Relaxed surfaces of RhIrSe3 (R3c)

Miller indices refer to the conventional cell with roughly a = 6.3 Å, c = 16.5 Å. A slab's termination, or an adsorbate's site, needn't be the most stable one. Unless it was free, the lattice is the bulk crystal's, which may come from another functional.

A (01-12) slab (6 Ir, 6 Rh and 18 Se atoms), relaxed in r2SCAN+rVV10 with the first 10 atoms held:
30
Lattice="6.2932 0 0 0 6.5847 0 0 0 26.1495" pbc="T T F"
Se 2.211 1.617 11.715
Se 0.936 4.91 11.715
Ir 0 2.617 12.157
Ir 3.147 5.909 12.157
Se 5.029 0.713 13.083
Se 4.411 4.005 13.083
Rh 3.147 2.097 13.991
Rh 0 5.389 13.991
Se 0.947 3.111 14.434
Se 2.2 6.403 14.434
Se 4.036 1.423 7.145
Se 5.404 4.716 7.145
Ir 6.187 2.442 7.755
Ir 3.253 5.734 7.755
Se 1.225 0.48 8.507
Se 1.922 3.772 8.507
Rh 3.165 1.858 9.473
Rh 6.275 5.15 9.473
Se 5.298 2.918 9.927
Se 4.141 6.21 9.927
Se 4.13 1.805 16.235
Se 5.31 5.097 16.235
Ir 6.277 2.849 16.665
Ir 3.162 6.142 16.665
Se 1.234 0.934 17.648
Se 1.913 4.227 17.648
Rh 3.259 2.278 18.407
Rh 6.181 5.571 18.407
Se 5.409 3.282 19
Se 4.031 6.575 19

A (11-20) slab (8 Ir, 8 Rh and 24 Se atoms), relaxed in r2SCAN+rVV10:
40
Lattice="6.5847 0 0 0.5701 9.0906 0 0 0 26.3085" pbc="T T F"
Se 3.685 6.706 7.231
Se 1.025 0.878 7.444
Se 5.843 3.676 7.448
Ir 5.497 5.924 8.508
Rh 1.913 7.721 8.483
Ir 5.473 1.417 8.591
Rh 1.415 3.147 8.564
Se 1.262 5.455 9.35
Se 6.173 8.191 9.371
Se 3.442 2.287 9.678
Se 0.156 2.294 10.388
Se 2.836 8.182 10.627
Se 4.632 5.461 10.671
Ir 2.042 1.351 11.569
Rh 4.829 3.205 11.579
Ir 2.313 5.913 11.558
Rh 5.129 7.732 11.573
Se 4.347 0.905 12.508
Se 2.544 3.648 12.512
Se 0.434 6.831 12.844
Se 3.726 6.831 13.464
Se 1.055 0.905 13.801
Se 5.837 3.648 13.797
Ir 5.335 1.351 14.74
Rh 1.537 3.205 14.73
Rh 1.836 7.732 14.736
Ir 5.605 5.913 14.751
Se 1.339 5.461 15.637
Se 6.128 8.182 15.682
Se 3.448 2.294 15.921
Se 0.149 2.287 16.631
Se 2.881 8.191 16.937
Se 4.554 5.455 16.958
Ir 2.181 1.417 17.717
Rh 4.707 3.147 17.744
Ir 2.204 5.924 17.801
Rh 5.206 7.721 17.825
Se 4.318 0.878 18.864
Se 2.55 3.676 18.861
Se 6.977 6.706 19.078

A (11-23) slab (8 Ir, 8 Rh and 24 Se atoms), relaxed in r2SCAN+rVV10 with the first 18 atoms held:
40
Lattice="6.5847 0 0 3.0073 10.4771 0 0 0 25.5484" pbc="T T F"
Se 5.833 2.112 10.998
Se 6.727 5.82 11.283
Ir 5.339 7.918 11.265
Se 7.632 8.952 11.273
Se 2.541 3.242 11.542
Rh 4.819 4.287 11.553
Se 3.435 6.377 11.551
Se 4.34 10.101 11.827
Ir 5.624 0.276 12.63
Rh 8.112 7.122 12.918
Se 5.833 7.783 13.728
Se 3.72 1.013 14.013
Ir 2.332 3.111 13.995
Se 4.625 4.145 14.004
Se 7.012 1.57 14.281
Se 9.125 8.912 14.272
Rh 4.819 9.957 14.283
Se 7.917 5.294 14.557
Se 6.06 0.051 7.655
Ir 4.671 10.117 8.187
Se 8.552 7.042 8.386
Se 1.089 3.268 8.489
Ir 5.383 2.286 8.676
Se 5.029 7.928 8.816
Se 3.457 0.896 8.939
Rh 7.278 9.007 8.889
Se 4.416 4.545 9.056
Ir 2.03 5.15 9.854
Rh 1.557 1.531 10.213
Ir 5.612 5.877 15.319
Rh 5.12 2.27 15.686
Se 2.731 2.895 16.484
Se 3.71 6.52 16.608
Ir 2.917 8.903 16.619
Se 5.146 10.006 16.758
Rh 1.767 5.152 16.877
Se 6.063 4.153 17.059
Se 5.211 0.374 17.177
Rh 5.519 7.807 17.33
Se 7.739 7.497 17.83

A (10-11) slab (6 Ir, 6 Rh and 18 Se atoms), relaxed in r2SCAN+rVV10 with the first 12 atoms held:
30
Lattice="6.2932 0 0 -3.1466 5.7843 0 0 0 29.3549" pbc="T T F"
Se 2.211 1.365 11.836
Se 0.947 4.425 12.344
Rh 3.147 3.45 12.867
Se 5.029 1.88 13.393
Ir 3.147 0.294 13.911
Se -2.211 5.113 14.423
Se 2.2 2.389 14.931
Rh 0 1.414 15.454
Se 1.264 5.628 15.98
Ir 3.147 4.042 16.498
Se -0.936 3.077 17.011
Se 0.947 0.353 17.519
Se 4.222 2.782 7.294
Rh -0.094 1.697 7.956
Se 1.883 0.198 8.123
Ir 3.273 4.336 8.839
Se 1.001 3.405 9.223
Se 5.365 0.588 9.842
Rh -0.035 5.502 10.26
Se -1.855 3.926 10.849
Ir -0.003 2.315 11.321
Rh 0.004 5.172 18.04
Se 1.87 3.592 18.553
Ir 0.04 1.986 19.104
Se 4.095 1.12 19.484
Se -1.031 4.074 20.11
Rh 3.013 3.068 20.572
Se 1.246 1.443 21.245
Ir 0.117 5.765 21.352
Se 1.951 4.583 22.141
